Relaxed crystal structures

CsYTe4 (P4/nbm), relaxed in r2SCAN+rVV10:
{"group": "P4/nbm", "origin": 2, "cell": {"a": 6.86, "c": 9.395}, "sites": [["Cs", "2a", 0.25, 0.25, 0], ["Y", "2b", 0.25, 0.25, 0.5], ["Te", "8m", 0.1057, 0.8943, 0.3064]]}

KLaTe4 (P4/nbm), relaxed in r2SCAN+rVV10:
{"group": "P4/nbm", "origin": 2, "cell": {"a": 6.983, "c": 8.749}, "sites": [["K", "2a", 0.25, 0.25, 0], ["La", "2b", 0.25, 0.25, 0.5], ["Te", "8m", 0.1088, 0.8912, 0.2764]]}

KAuTe4 (P2/c), relaxed in r2SCAN+rVV10:
{"group": "P2/c", "cell": {"a": 9.285, "b": 4.679, "c": 10.37, "beta": 110.1}, "sites": [["Au", "2a", 0, 0, 0], ["K", "2f", 0.5, 0.7852, 0.25], ["Te", "4g", 0.7542, 0.0174, 0.0751], ["Te", "4g", 0.1747, 0.3554, 0.1933]]}

AgAuTe4 (P2/c), relaxed in r2SCAN+rVV10:
{"group": "P2/c", "cell": {"a": 9.046, "b": 4.505, "c": 10.205, "beta": 125.1}, "sites": [["Au", "2a", 0, 0, 0], ["Ag", "2f", 0.5, 0.5206, 0.25], ["Te", "4g", 0.7038, 0.0308, 0.9991], ["Te", "4g", 0.1929, 0.4011, 0.2383]]}

TlAuTe4 (P2/c), relaxed in r2SCAN+rVV10:
{"group": "P2/c", "cell": {"a": 10.555, "b": 4.608, "c": 10.133, "beta": 124.08}, "sites": [["Au", "2a", 0, 0, 0], ["Tl", "2f", 0.5, 0.4799, 0.25], ["Te", "4g", 0.7519, 0.032, 0.0114], ["Te", "4g", 0.1661, 0.3918, 0.2348]]}

NaAuTe4 (P2/c), relaxed in r2SCAN+rVV10:
{"group": "P2/c", "cell": {"a": 9.832, "b": 4.634, "c": 10.204, "beta": 124.26}, "sites": [["Au", "2a", 0, 0, 0], ["Na", "2f", 0.5, 0.5046, 0.25], ["Te", "4g", 0.7334, 0.0263, 0.007], ["Te", "4g", 0.1819, 0.3748, 0.2373]]}

LiAuTe4 (P2/c), relaxed in r2SCAN+rVV10:
{"group": "P2/c", "cell": {"a": 9.206, "b": 4.543, "c": 10.127, "beta": 125.13}, "sites": [["Au", "2a", 0, 0, 0], ["Li", "2f", 0.5, 0.5316, 0.25], ["Te", "4g", 0.7091, 0.0397, -0.0022], ["Te", "4g", 0.1952, 0.3915, 0.239]]}

NaAuTe4 (P21/c), relaxed in r2SCAN+rVV10:
{"group": "P2_1/c", "cell": {"a": 6.555, "b": 6.786, "c": 8.37, "beta": 88.77}, "sites": [["Au", "2a", 0, 0, 0], ["Na", "2d", 0.5, 0, 0.5], ["Te", "4e", 0.3762, 0.4163, 0.3832], ["Te", "4e", 0.0798, 0.6356, 0.8884]]}

CsBiTe4 (P4/nbm), relaxed in r2SCAN+rVV10:
{"group": "P4/nbm", "origin": 2, "cell": {"a": 6.988, "c": 9.42}, "sites": [["Cs", "2a", 0.25, 0.25, 0], ["Bi", "2b", 0.25, 0.25, 0.5], ["Te", "8m", 0.1095, 0.8905, 0.3007]]}

ZrGeTe4 (Cmc21), relaxed in r2SCAN+rVV10:
{"group": "Cmc2_1", "cell": {"a": 4.007, "b": 16.195, "c": 11.078}, "sites": [["Zr", "4a", 0, 0.3471, 0.25], ["Ge", "4a", 0, 0.2284, 0.4411], ["Te", "4a", 0, 0.7218, 0.1733], ["Te", "4a", 0, 0.3792, 0.9764], ["Te", "4a", 0, 0.8994, 0.4359], ["Te", "4a", 0, 0.9815, 0.2198]]}

HfGeTe4 (Cmc21), relaxed in r2SCAN+rVV10:
{"group": "Cmc2_1", "cell": {"a": 3.996, "b": 16.154, "c": 11.028}, "sites": [["Hf", "4a", 0, 0.3469, 0.25], ["Ge", "4a", 0, 0.2284, 0.4393], ["Te", "4a", 0, 0.7231, 0.1737], ["Te", "4a", 0, 0.3792, 0.9776], ["Te", "4a", 0, 0.8982, 0.4369], ["Te", "4a", 0, 0.9805, 0.2196]]}
